Relaxed surfaces of CuLa15O24 (C2)

Miller indices refer to the conventional cell with roughly a = 15.8 Å, b = 11.4 Å, c = 11.2 Å, beta = 134.6°. A slab's termination, or an adsorbate's site, needn't be the most stable one. Unless it was free, the lattice is the bulk crystal's, which may come from another functional.

A (21-1) slab (4 Cu, 60 La and 96 O atoms), relaxed in r2SCAN with the first 74 atoms held:
160
Lattice="16.0432 0 0 7.9822 13.9805 0 0 0 27.5689" pbc="T T F"
O 15.96 1.312 11.22
O 14.271 4.523 11.295
O 6.138 5.058 11.35
O 7.875 8.004 11.322
O 14.17 11.951 11.293
O 16.166 8.407 11.372
O 8.208 1.213 11.613
O 12.251 1.494 11.559
O 9.833 4.739 11.61
La 10.309 0.025 11.935
La 4.03 3.841 11.994
La 12.052 3.861 11.981
La 14.28 6.882 12.018
La 19.649 10.501 11.955
La 6.067 0.114 12.112
La 7.81 3.539 12.094
La 14.064 0.047 12.233
La 16.295 3.64 12.24
La 18.062 7.006 12.188
La 10.016 7.143 12.169
La 5.774 7.276 12.315
La 8.022 10.32 12.345
La 12.437 10.749 12.317
La 1.803 0.161 12.41
O 10.28 9.517 12.698
O 11.851 13.048 12.745
O 7.929 12.676 12.845
O 2.308 2.428 12.938
O 12.214 6.175 12.917
Cu 16.043 9.464 12.932
O 20.215 12.66 12.904
O 5.753 2.452 12.973
O 14.201 9.127 13.016
O 5.763 9.701 12.968
O 3.85 5.887 13.222
O 16.136 5.949 13.228
O 17.885 9.264 13.217
O 11.853 3.402 14.341
O 9.945 0.127 14.352
O 9.895 7.135 14.464
O 15.92 10.539 14.48
O 14.16 0.304 14.61
O 15.896 3.25 14.583
O 8.145 3.653 14.633
O 6.148 7.197 14.553
O 14.232 13.75 14.556
O 12.212 10.72 14.819
O 8.168 10.44 14.874
O 9.794 13.966 14.871
La 11.628 5.747 15.216
La 10.269 9.252 15.196
La 12.013 13.088 15.242
La 6.258 2.128 15.278
La 20.034 13.068 15.255
La 10.04 2.252 15.448
La 1.994 2.389 15.429
La 6.028 9.34 15.373
La 7.77 12.766 15.355
La 14.025 9.273 15.493
La 16.255 12.866 15.501
La 13.796 2.522 15.576
La 16.043 5.566 15.606
La 4.416 5.995 15.577
La 17.806 9.387 15.671
O 18.302 4.763 15.959
O 19.872 8.294 16.006
O 15.951 7.923 16.105
O 4.193 1.422 16.177
Cu 8.022 4.711 16.193
O 13.785 4.948 16.228
O 12.193 7.906 16.165
O 18.311 11.655 16.198
O 21.757 11.679 16.233
O 6.18 4.373 16.277
O 2.537 2.805 7.61
O 10.031 9.561 7.944
O 11.891 12.967 8.025
O 6.128 9.29 8.213
O 14.144 2.769 8.251
O 14.14 9.674 8.259
O 8.08 13.065 8.265
O 7.868 6.11 8.436
O 15.976 12.819 8.425
O 16.232 6.011 8.543
O 4.116 6.201 8.515
O 17.88 9.459 8.51
La 3.596 1.215 8.693
La 18.336 4.725 8.657
La 10.051 11.765 8.738
La 20.046 8.553 8.773
La 12.036 8.688 8.784
La 22.364 11.539 8.79
La 14.191 4.835 8.92
La 15.83 8.325 8.937
La 6.019 4.864 9.015
La 8.251 8.39 8.953
La 17.961 11.816 8.973
La 13.815 11.992 8.985
La 12.571 1.56 9.141
La 8.065 1.028 9.197
La 9.756 4.963 9.222
O 10.381 0.303 9.418
O 11.843 3.827 9.531
O 7.959 3.412 9.579
Cu 16.05 0.183 9.719
O 5.854 0.545 9.741
O 10.397 7.139 9.741
O 20.228 10.966 9.696
O 4.219 3.394 9.758
O 13.734 7.158 9.768
O 22.182 13.818 9.816
O 1.859 0.076 9.948
O 11.848 10.602 10.004
O 8.046 10.74 10.016
O 17.952 4.858 11.1
O 19.878 8.181 11.117
O 17.879 11.898 11.216
O 11.885 1.146 16.511
O 8.127 1.171 16.504
O 9.856 4.502 16.511
O 9.966 9.435 17.611
O 11.85 12.63 17.631
O 1.853 2.425 17.725
O 7.886 5.807 17.703
O 14.175 2.487 17.821
O 6.161 8.975 17.79
O 14.187 9.609 17.847
O 8.19 12.725 17.757
O 15.919 12.44 17.872
O 16.226 5.626 18.14
O 4.202 6.053 18.165
O 17.782 9.219 18.159
La 18.358 4.481 18.363
La 20.038 8.44 18.398
La 3.659 1.023 18.524
La 15.728 7.948 18.467
La 13.941 4.664 18.555
La 8.334 8.212 18.578
La 12.03 8.363 18.601
La 22.268 11.36 18.614
La 18.121 11.712 18.569
La 6.043 4.464 18.684
La 8.035 0.841 18.811
La 12.411 1.276 18.783
La 13.674 11.832 18.768
La 9.821 4.688 18.897
La 10.027 11.473 18.974
O 4.23 3.249 19.123
O 11.847 3.559 19.115
Cu 7.991 13.885 19.115
O 18.277 13.967 19.105
O 7.977 3.222 19.234
O 13.781 6.92 19.176
O 20.117 10.674 19.167
O 5.88 0.15 19.259
O 10.179 6.929 19.285
O 22.244 13.766 19.266
O 8.077 10.274 19.595
O 9.7 13.874 19.581
O 11.989 10.482 19.678

A (10-1) slab (2 Cu, 30 La and 48 O atoms), relaxed in r2SCAN:
80
Lattice="11.2923 0 0 0 11.529 0 0 0 29.9744" pbc="T T F"
O 9.446 11.195 8.237
La 10.783 9.895 9.387
La 5.495 10.274 9.448
La 8.705 1.257 9.685
La 3.003 7.057 9.963
O 1.498 8.782 10.42
O 4.433 8.712 10.51
O 10.006 2.883 10.615
O 7.145 11.079 10.614
O 9.751 8.46 10.736
O 4.333 11.517 10.673
O 4.568 5.62 10.943
O 2.032 2.291 11.012
O 10.172 11.417 10.992
O 7.185 2.556 11.106
O 1.675 5.899 11.237
La 2.918 3.97 12.036
La 0.193 1.662 12.072
La 8.687 4.032 12.056
La 0.073 7.39 12.118
La 2.929 10.121 12.077
La 5.819 1.079 12.229
La 8.529 9.92 12.24
Cu 5.545 5.742 12.395
O 10.072 5.716 13.239
O 1.372 11.418 13.334
O 4.511 2.682 13.454
O 6.95 5.404 13.458
O 1.842 8.421 13.507
O 7.062 8.635 13.456
O 9.706 2.672 13.591
O 4.222 5.753 13.595
O 7.492 0.088 13.672
O 4.333 11.191 13.731
O 1.516 3.025 13.782
O 10.033 8.736 13.781
La 8.46 7.1 14.585
La 2.896 1.349 14.726
La 0.468 9.877 14.886
La 11.096 4.255 14.956
La 6.082 10.02 15.018
La 5.418 4.112 15.088
La 2.991 7.114 15.249
La 8.719 1.336 15.39
O 7.146 2.972 16.194
O 1.554 5.427 16.244
O 4.371 8.79 16.192
O 9.687 5.853 16.303
O 7.472 8.436 16.383
O 1.665 11.518 16.38
O 4.044 2.657 16.467
O 10.116 2.87 16.518
O 1.376 8.446 16.52
O 10.229 11.168 16.516
O 4.515 5.653 16.64
O 7.107 11.48 16.736
Cu 0.341 11.507 17.579
La 8.65 4.156 17.734
La 0.067 6.843 17.746
La 5.814 1.625 17.856
La 2.957 4.356 17.897
La 5.693 7.427 17.903
La 2.969 9.734 17.939
La 8.491 9.797 17.918
O 4.211 0.135 18.737
O 9.994 8.32 18.868
O 7.007 5.653 18.982
O 3.854 8.056 18.962
O 1.319 11.384 19.031
O 7.428 2.695 19.238
O 1.554 5.753 19.301
O 10.034 5.315 19.36
O 7.173 8.647 19.359
O 1.453 2.947 19.464
O 4.389 3.018 19.554
La 2.884 1.292 20.012
La 8.473 7.021 20.29
La 0.391 4.51 20.527
La 6.396 4.131 20.587
O 7.732 5.431 21.737

A (21-1) slab (4 Cu, 60 La and 96 O atoms), relaxed in r2SCAN with the first 66 atoms held:
160
Lattice="16.0432 0 0 7.9822 13.9805 0 0 0 28.6721" pbc="T T F"
La 4.03 3.841 11.984
La 12.052 3.861 11.97
La 14.28 6.882 12.007
La 6.067 0.114 12.102
La 7.81 3.539 12.083
La 14.064 0.047 12.222
La 16.295 3.64 12.23
La 18.062 7.006 12.177
La 10.016 7.143 12.158
La 5.774 7.276 12.305
La 8.022 10.32 12.335
La 12.437 10.749 12.306
La 1.803 0.161 12.399
O 10.28 9.517 12.688
O 11.851 13.048 12.735
O 7.929 12.676 12.834
O 2.308 2.428 12.927
O 12.214 6.175 12.906
Cu 16.043 9.464 12.922
O 20.215 12.66 12.894
O 5.753 2.452 12.962
O 14.201 9.127 13.006
O 5.763 9.701 12.957
O 3.85 5.887 13.211
O 16.136 5.949 13.217
O 17.885 9.264 13.206
O 9.945 0.127 14.341
O 11.853 3.402 14.331
O 9.895 7.135 14.453
O 6.148 7.197 14.543
O 15.92 10.539 14.47
O 14.232 13.75 14.545
O 14.16 0.304 14.6
O 15.896 3.25 14.573
O 8.145 3.653 14.622
O 12.212 10.72 14.809
O 8.168 10.44 14.863
O 9.794 13.966 14.86
La 11.628 5.747 15.205
La 10.269 9.252 15.185
La 12.013 13.088 15.231
La 20.034 13.068 15.244
La 6.258 2.128 15.268
La 7.77 12.766 15.344
La 10.04 2.252 15.438
La 1.994 2.389 15.419
La 6.028 9.34 15.362
La 14.025 9.273 15.483
La 16.255 12.866 15.49
La 13.796 2.522 15.565
La 16.043 5.566 15.595
La 4.416 5.995 15.567
La 17.806 9.387 15.66
O 18.302 4.763 15.948
O 19.872 8.294 15.996
O 15.951 7.923 16.095
O 4.193 1.422 16.167
Cu 8.022 4.711 16.182
O 13.785 4.948 16.218
O 12.193 7.906 16.154
O 18.311 11.655 16.188
O 21.757 11.679 16.223
O 6.18 4.373 16.266
O 11.872 1.134 16.472
O 8.114 1.195 16.478
O 9.864 4.51 16.467
O 2.572 2.87 7.542
O 10.046 9.633 7.941
O 14.162 2.782 8.185
O 6.179 9.311 8.185
O 14.158 9.685 8.236
O 8.123 13.047 8.223
O 7.866 6.123 8.394
O 16.041 12.745 8.409
O 16.258 6.047 8.484
O 4.134 6.2 8.473
O 17.927 9.456 8.475
La 18.316 4.825 8.629
La 3.56 1.435 8.734
La 22.348 11.552 8.73
La 20.078 8.554 8.768
La 12.072 8.687 8.777
La 14.181 4.833 8.894
La 8.257 8.352 8.95
La 9.91 11.67 8.907
La 18.091 11.826 8.931
La 6.056 4.862 8.97
La 15.881 8.315 8.951
La 8.116 1.006 9.142
La 12.585 1.579 9.11
La 14.036 11.894 9.094
La 9.775 4.941 9.181
O 10.405 0.33 9.29
O 7.956 3.37 9.427
O 5.729 0.358 9.465
O 11.857 3.849 9.461
Cu 16.07 0.199 9.677
O 4.223 3.336 9.719
O 10.404 7.167 9.666
O 13.728 7.184 9.707
O 20.298 10.972 9.655
O 22.218 13.814 9.761
O 1.909 0.099 9.856
O 11.906 10.752 9.887
O 8.118 10.756 9.955
O 17.978 4.854 11.014
O 19.892 8.191 11.064
O 17.947 11.91 11.138
O 15.954 1.324 11.188
O 14.265 4.501 11.223
O 6.178 5.03 11.274
O 7.887 8.026 11.325
O 16.163 8.402 11.346
O 14.251 11.949 11.299
O 8.199 1.164 11.48
O 12.255 1.503 11.493
O 9.796 4.716 11.512
La 10.351 0.006 11.954
La 19.691 10.481 11.986
O 9.966 9.447 17.537
O 11.822 12.626 17.547
O 1.867 2.434 17.663
O 7.912 5.8 17.662
O 6.23 8.974 17.718
O 8.162 12.686 17.715
O 14.142 2.449 17.759
O 14.128 9.688 17.756
O 15.905 12.494 17.779
O 16.092 5.44 17.95
O 4.378 5.993 17.959
O 17.699 9.438 17.988
La 18.369 4.696 18.421
La 3.596 1.099 18.525
La 13.939 4.667 18.543
La 8.341 8.203 18.547
La 19.785 8.296 18.508
La 15.993 7.776 18.557
La 12.128 8.366 18.598
La 22.223 11.239 18.618
La 18.121 11.704 18.559
La 6.029 4.462 18.683
La 13.665 11.835 18.715
La 8.02 0.853 18.81
La 12.388 1.257 18.78
La 9.834 4.687 18.891
La 10.027 11.454 18.945
O 10.289 0.031 19.071
O 11.819 3.517 19.084
Cu 7.948 13.836 19.063
O 5.866 0.178 19.203
O 8.005 3.214 19.197
O 4.208 3.29 19.152
O 10.233 6.916 19.222
O 13.854 6.91 19.172
O 20.072 10.625 19.184
O 22.215 13.715 19.205
O 18.068 6.963 19.305
O 9.647 13.852 19.537
O 8.098 10.243 19.587
O 11.988 10.497 19.653

A (11-1) slab (2 Cu, 30 La and 48 O atoms), relaxed in r2SCAN with the first 39 atoms held:
80
Lattice="9.786 0 0 -3.3633 9.2878 0 0 0 31.0186" pbc="T T F"
O 6.652 3.742 12.033
La 5.928 6.121 12.035
O 0.101 8.992 12.056
La -0.641 4.021 12.157
O 1.653 4.147 12.162
La 2.514 8.608 12.171
O 4.966 8.304 12.312
La 2.438 1.96 12.473
O -1.503 6.296 12.509
La 9.043 0.611 13.979
O 1.756 7.42 13.986
O 6.55 0.705 14.161
O 4.976 5.232 14.243
La -0.482 7.759 14.165
La 6.191 3.036 14.261
O 8.656 2.967 14.342
O 1.63 0.579 14.412
O 3.742 2.879 14.394
Cu 3.459 4.57 15.152
O -1.385 6.321 15.926
La 2.821 8.327 15.866
O 5.325 8.535 15.937
O 1.929 3.917 16.047
La 2.777 1.583 16.286
La 6.032 6.249 16.261
O 0.472 8.737 16.307
O 6.675 3.912 16.447
La -0.604 4.122 16.381
O 3.56 5.996 16.366
O 6.61 0.292 18.004
La -0.697 7.541 18.018
O 3.855 2.731 18.138
La 9.114 0.196 18.171
O 1.742 0.588 18.201
O 8.767 2.606 18.206
La 2.626 4.791 18.294
O 0.314 5.365 18.329
O 6.75 7.155 18.344
La 6.243 2.645 18.451
O 4.94 1.697 8.004
O 1.9 4.014 8.007
La -0.409 3.837 8.055
La 2.642 1.713 8.293
O 7.072 4.323 8.328
La 5.839 6.331 8.337
O 4.536 8.172 8.265
La 2.285 8.844 8.442
O -0.172 8.711 8.528
O 0.134 1.774 8.663
La 5.738 2.967 9.812
O -0.123 5.001 9.981
La 8.948 0.222 10.126
La 2.383 4.928 10.135
O 4.814 5.297 10.087
O 6.823 7.413 10.06
O 6.623 0.762 10.263
O 3.36 2.593 10.309
O 1.905 7.309 10.256
La -0.547 7.399 10.385
O 0.111 1.616 11.946
O 3.442 6.316 19.989
La 2.749 1.469 20.113
O 0.311 8.364 20.061
La -0.308 3.776 20.188
O 6.973 4.059 20.347
La 2.699 8.609 20.295
O 2.072 3.757 20.36
La 5.803 6.329 20.452
O 5.161 8.67 20.493
O 0.137 1.551 20.63
O 5.315 1.645 20.726
Cu -3.045 9.209 21.361
O -2.698 7.467 21.887
O 0.122 5.324 21.963
La 2.507 5.356 22.006
O 1.93 0.416 22.094
La 6.139 3.072 22.156
La -0.326 7.606 22.194
O 4.822 4.713 22.265
O 2.041 7.582 22.306

A (001) slab (2 Cu, 30 La and 48 O atoms), relaxed in r2SCAN with the first 33 atoms held:
80
Lattice="9.786 0 0 -2.9948 9.3165 0 0 0 30.1409" pbc="T T F"
La 5.597 1.067 12.063
La -0.808 5.706 12.063
O 3.258 1.543 12.232
O 0.061 3.366 12.235
O -1.163 8.085 12.253
La 6.12 8.129 12.469
O 6.607 2.432 13.786
O 3.4 4.503 13.816
La 2.817 6.946 13.817
La 2.54 0.201 14.065
La 5.813 4.796 14.089
O 0.067 0.419 14.231
O 5.055 6.962 14.2
O 1.914 9.192 14.171
La 8.919 2.692 14.299
O -1.521 5.07 14.281
La 5.69 1.377 15.842
O 1.795 6.253 15.916
O 3.183 1.539 15.99
O -1.511 8.287 15.96
Cu 9.752 0.089 16.074
La 2.751 3.909 16.074
O 8.223 1.191 16.187
O 0.362 3.595 16.157
O 5.274 3.717 16.231
La -0.559 5.932 16.306
La 2.699 0.093 17.848
O 5.163 0.198 17.866
O 0.249 0.287 17.916
O 4.952 7.037 17.947
O 8.036 4.729 17.976
La -0.715 2.574 18.082
La 2.658 7.096 18.058
O 8.302 1.442 8.005
La -0.759 5.985 8.027
O 6.719 6.149 8.069
La 6.163 8.517 8.25
La 5.996 1.192 8.406
O 3.916 8.296 8.442
O 4.38 3.057 8.541
O -0.979 8.092 8.507
O 1.508 5.237 8.665
Cu 2.856 3.99 8.859
O 1.756 2.539 9.657
La 6.028 4.68 9.759
La -0.652 2.463 9.935
O -1.283 4.8 9.863
O 4.689 0.049 10.01
La 2.63 7.151 10.002
O 3.757 5.06 10.227
O 9.634 0.099 10.337
La 2.344 0.27 10.287
O 6.707 2.355 10.301
La 2.37 3.779 11.823
O 6.48 5.794 11.865
O 3.75 8.288 11.887
O 1.533 6.078 11.976
O 3.124 4.702 18.31
La 5.633 4.918 18.296
O 0.146 7.121 18.359
La 5.768 8.434 19.671
O 3.086 1.219 19.924
O 7.953 1.469 19.881
O 0.352 3.626 19.973
La 5.581 1.086 20.102
La -0.837 5.729 20.188
O 3.408 8.09 20.243
O 5.211 3.495 20.294
O 6.601 6.206 20.301
La 2.725 3.61 20.51
O -2.79 9.294 21.513
O 0.341 7.186 21.618
La -0.507 2.295 21.755
La 2.474 0.216 21.952
O 8.041 4.266 22.016
La 5.871 4.872 21.965
O 3.555 5.34 21.959
O 4.888 0.339 22.212
La 2.471 7.404 22.186
O 1.719 2.373 22.273
